Relaxed structures: Fm-3m TmN(100) on Pmn21 Cu2HgSiSe4(110)

6 cells of TmN(100) on 1 of Cu2HgSiSe4(110), with [011] along [001]; the film is strained by +3.5% and −2.7% in the plane and +0.0% along its normal. The learned potential PET-MAD placed the film on the substrate, for up to three pairs of terminations. DFT then relaxed up to 6 Å on each side of the interface, with the rest of the substrate held and the rest of the film rigid, and the same atoms of each slab alone.

The interface (20 Cu, 10 Hg, 60 N, 40 Se, 10 Si and 60 Tm atoms), relaxed in r2SCAN+rVV10:
200
Lattice="6.5741 0 0 0 10.4835 0 0 0 64" pbc="T T F"
Se 3.847 9.753 7.521
Se 0.986 1.954 8.036
Hg 6.305 10.172 8.176
Cu 3.158 1.23 8.608
Se 4.077 6.257 8.624
Si 3.347 8.302 9.225
Se 1.033 8.156 9.308
Cu 6.24 6.205 9.417
Se 4.399 2.766 9.859
Si 0.102 2.546 10.05
Se 1.03 4.6 10.41
Cu 3.456 4.909 10.461
Cu 0.017 9.26 11.191
Se 4.19 9.034 11.257
Se 0.636 1.053 11.72
Hg 3.308 1.071 11.662
Se 3.908 5.485 12.721
Hg 6.564 5.491 12.713
Cu 3.294 7.769 13.107
Se 0.908 8.002 13.132
Cu 0.007 1.874 13.877
Se 4.195 1.938 14.104
Si 3.34 4.045 14.422
Se 1.048 3.906 14.587
Se 4.335 8.804 14.992
Si 0.053 8.665 15.157
Se 0.908 0.288 15.476
Cu 3.294 0.352 15.702
Se 4.195 4.708 16.447
Cu 0.007 4.941 16.473
Se 0.621 7.225 16.858
Hg 3.277 7.219 16.866
Se 3.908 1.11 17.891
Hg 6.564 1.117 17.883
Cu 3.294 3.394 18.276
Se 0.908 3.627 18.302
Cu 0.007 7.983 19.047
Se 4.195 8.047 19.273
Si 3.34 10.154 19.592
Se 1.048 10.015 19.756
Se 4.335 4.43 20.162
Si 0.053 4.29 20.327
Se 0.908 6.397 20.645
Cu 3.294 6.461 20.871
Se 4.195 0.333 21.617
Cu 0.007 0.567 21.642
Hg 3.277 2.844 22.036
Se 0.621 2.851 22.028
Se 3.908 7.219 23.06
Hg 6.564 7.226 23.052
Cu 3.294 9.503 23.446
Se 0.908 9.736 23.471
Cu 0.007 3.609 24.217
Se 4.195 3.672 24.443
Si 3.34 5.779 24.761
Se 1.048 5.64 24.926
Se 4.335 0.055 25.331
Si 0.053 10.399 25.496
Se 0.908 2.022 25.815
Cu 3.294 2.086 26.041
Se 4.195 6.442 26.786
Cu 0.007 6.676 26.812
Se 0.652 8.949 27.201
Hg 3.302 8.963 27.209
Se 3.999 2.746 28.238
Hg 0.114 2.636 28.371
Cu 3.25 5.007 28.494
Se 0.882 5.323 28.53
Cu 0.203 9.669 29.463
Se 4.352 9.721 29.58
Si 3.43 1.33 29.974
Se 1.155 1.176 30.304
Se 4.453 5.931 30.4
Si 0.21 5.972 30.62
Cu 3.139 7.98 30.576
Se 0.891 8.076 31.249
Se 1.178 4.34 31.845
Se 4.13 2.083 31.978
Hg 3.216 6.256 32.618
Cu 6.139 2.904 32.844
Tm 4.557 1.042 34.684
Tm 1.322 1.075 34.742
Tm 1.264 4.552 34.734
Tm 1.239 8.141 34.705
N 6.21 2.815 34.803
Tm 4.577 4.543 34.819
N 2.922 6.348 34.755
N 6.183 6.358 34.841
Tm 4.609 8.126 34.791
N 2.913 9.822 34.821
N 6.207 9.832 34.826
N 2.891 2.881 34.885
N 1.276 1.088 37.076
N 4.577 1.087 37.105
Tm 2.927 2.824 37.105
Tm 6.217 2.813 37.105
N 1.281 4.603 37.109
N 4.569 4.585 37.076
Tm 2.912 6.339 37.118
Tm 6.228 6.333 37.091
N 1.295 8.072 37.073
N 4.557 8.081 37.08
Tm 2.929 9.826 37.099
Tm 6.216 9.848 37.106
Tm 1.283 1.091 39.48
Tm 4.57 1.091 39.48
N 2.926 2.838 39.48
N 6.213 2.838 39.48
Tm 1.283 4.585 39.48
Tm 4.57 4.585 39.48
N 2.926 6.333 39.48
N 6.213 6.333 39.48
Tm 1.283 8.08 39.48
Tm 4.57 8.08 39.48
N 2.926 9.827 39.48
N 6.213 9.827 39.48
N 1.283 1.091 41.868
N 4.57 1.091 41.868
Tm 2.926 2.838 41.868
Tm 6.213 2.838 41.868
N 1.283 4.585 41.868
N 4.57 4.585 41.868
Tm 2.926 6.333 41.868
Tm 6.213 6.333 41.868
N 1.283 8.08 41.868
N 4.57 8.08 41.868
Tm 2.926 9.827 41.868
Tm 6.213 9.827 41.868
Tm 1.283 1.091 44.256
Tm 4.57 1.091 44.256
N 2.926 2.838 44.256
N 6.213 2.838 44.256
Tm 1.283 4.585 44.256
Tm 4.57 4.585 44.256
N 2.926 6.333 44.256
N 6.213 6.333 44.256
Tm 1.283 8.08 44.256
Tm 4.57 8.08 44.256
N 2.926 9.827 44.256
N 6.213 9.827 44.256
N 1.283 1.091 46.644
N 4.57 1.091 46.644
Tm 2.926 2.838 46.644
Tm 6.213 2.838 46.644
N 1.283 4.585 46.644
N 4.57 4.585 46.644
Tm 2.926 6.333 46.644
Tm 6.213 6.333 46.644
N 1.283 8.08 46.644
N 4.57 8.08 46.644
Tm 2.926 9.827 46.644
Tm 6.213 9.827 46.644
Tm 1.283 1.091 49.032
Tm 4.57 1.091 49.032
N 2.926 2.838 49.032
N 6.213 2.838 49.032
Tm 1.283 4.585 49.032
Tm 4.57 4.585 49.032
N 2.926 6.333 49.032
N 6.213 6.333 49.032
Tm 1.283 8.08 49.032
Tm 4.57 8.08 49.032
N 2.926 9.827 49.032
N 6.213 9.827 49.032
N 1.283 1.091 51.421
N 4.57 1.091 51.421
Tm 2.926 2.838 51.421
Tm 6.213 2.838 51.421
N 1.283 4.585 51.421
N 4.57 4.585 51.421
Tm 2.926 6.333 51.421
Tm 6.213 6.333 51.421
N 1.283 8.08 51.421
N 4.57 8.08 51.421
Tm 2.926 9.827 51.421
Tm 6.213 9.827 51.421
Tm 1.285 1.09 53.905
Tm 4.572 1.09 53.905
N 2.923 2.839 53.923
N 6.21 2.839 53.923
Tm 1.285 4.584 53.905
Tm 4.572 4.584 53.905
N 2.923 6.333 53.923
N 6.21 6.333 53.923
Tm 1.285 8.079 53.905
Tm 4.572 8.079 53.905
N 2.923 9.828 53.923
N 6.21 9.828 53.923
N 1.279 1.088 56.265
N 4.566 1.088 56.265
Tm 2.927 2.836 56.315
Tm 6.214 2.836 56.315
N 1.279 4.582 56.265
N 4.566 4.582 56.265
Tm 2.927 6.33 56.315
Tm 6.214 6.33 56.315
N 1.279 8.077 56.265
N 4.566 8.077 56.265
Tm 2.927 9.825 56.315
Tm 6.214 9.825 56.315

The strained slab of Fm-3m TmN(100) alone (60 N and 60 Tm atoms), relaxed in r2SCAN+rVV10:
120
Lattice="6.5741 0 0 0 10.4835 0 0 0 35.84" pbc="T T F"
Tm 1.308 1.083 7.247
Tm 4.595 1.083 7.247
Tm 1.308 4.577 7.247
Tm 4.595 4.578 7.247
Tm 1.308 8.072 7.247
Tm 4.595 8.072 7.247
N 2.95 2.83 7.279
N 6.237 2.83 7.279
N 2.95 6.324 7.279
N 6.237 6.324 7.279
N 2.95 9.819 7.279
N 6.237 9.819 7.279
N 1.307 1.083 9.549
N 4.594 1.083 9.549
N 1.307 4.577 9.549
N 4.594 4.577 9.549
N 1.307 8.072 9.549
N 4.594 8.072 9.549
Tm 2.951 2.83 9.566
Tm 6.239 2.83 9.566
Tm 2.951 6.325 9.566
Tm 6.238 6.325 9.566
Tm 2.951 9.819 9.566
Tm 6.239 9.819 9.566
Tm 1.307 1.083 11.949
Tm 4.595 1.083 11.949
N 2.951 2.83 11.949
N 6.238 2.83 11.949
Tm 1.307 4.577 11.949
Tm 4.595 4.577 11.949
N 2.951 6.325 11.949
N 6.238 6.325 11.949
Tm 1.307 8.072 11.949
Tm 4.595 8.072 11.949
N 2.951 9.819 11.949
N 6.238 9.819 11.949
N 1.307 1.083 14.337
N 4.595 1.083 14.337
Tm 2.951 2.83 14.337
Tm 6.238 2.83 14.337
N 1.307 4.577 14.337
N 4.595 4.577 14.337
Tm 2.951 6.325 14.337
Tm 6.238 6.325 14.337
N 1.307 8.072 14.337
N 4.595 8.072 14.337
Tm 2.951 9.819 14.337
Tm 6.238 9.819 14.337
Tm 1.307 1.083 16.725
Tm 4.595 1.083 16.725
N 2.951 2.83 16.725
N 6.238 2.83 16.725
Tm 1.307 4.577 16.725
Tm 4.595 4.577 16.725
N 2.951 6.325 16.725
N 6.238 6.325 16.725
Tm 1.307 8.072 16.725
Tm 4.595 8.072 16.725
N 2.951 9.819 16.725
N 6.238 9.819 16.725
N 1.307 1.083 19.113
N 4.595 1.083 19.113
Tm 2.951 2.83 19.113
Tm 6.238 2.83 19.113
N 1.307 4.577 19.113
N 4.595 4.577 19.113
Tm 2.951 6.325 19.113
Tm 6.238 6.325 19.113
N 1.307 8.072 19.113
N 4.595 8.072 19.113
Tm 2.951 9.819 19.113
Tm 6.238 9.819 19.113
Tm 1.307 1.083 21.502
Tm 4.595 1.083 21.502
N 2.951 2.83 21.502
N 6.238 2.83 21.502
Tm 1.307 4.577 21.502
Tm 4.595 4.577 21.502
N 2.951 6.325 21.502
N 6.238 6.325 21.502
Tm 1.307 8.072 21.502
Tm 4.595 8.072 21.502
N 2.951 9.819 21.502
N 6.238 9.819 21.502
N 1.307 1.083 23.89
N 4.595 1.083 23.89
Tm 2.951 2.83 23.89
Tm 6.238 2.83 23.89
N 1.307 4.577 23.89
N 4.595 4.577 23.89
Tm 2.951 6.325 23.89
Tm 6.238 6.325 23.89
N 1.307 8.072 23.89
N 4.595 8.072 23.89
Tm 2.951 9.819 23.89
Tm 6.238 9.819 23.89
Tm 1.31 1.082 26.374
Tm 4.597 1.082 26.374
N 2.948 2.831 26.392
N 6.235 2.831 26.392
Tm 1.31 4.576 26.374
Tm 4.597 4.576 26.374
N 2.948 6.325 26.392
N 6.235 6.325 26.392
Tm 1.31 8.071 26.374
Tm 4.597 8.071 26.374
N 2.948 9.82 26.392
N 6.235 9.82 26.392
N 1.304 1.08 28.734
N 4.591 1.08 28.734
N 1.304 4.575 28.734
N 4.591 4.575 28.734
N 1.304 8.069 28.734
N 4.591 8.069 28.734
Tm 2.951 2.828 28.784
Tm 6.238 2.828 28.784
Tm 2.951 6.322 28.784
Tm 6.238 6.322 28.784
Tm 2.951 9.817 28.784
Tm 6.238 9.817 28.784
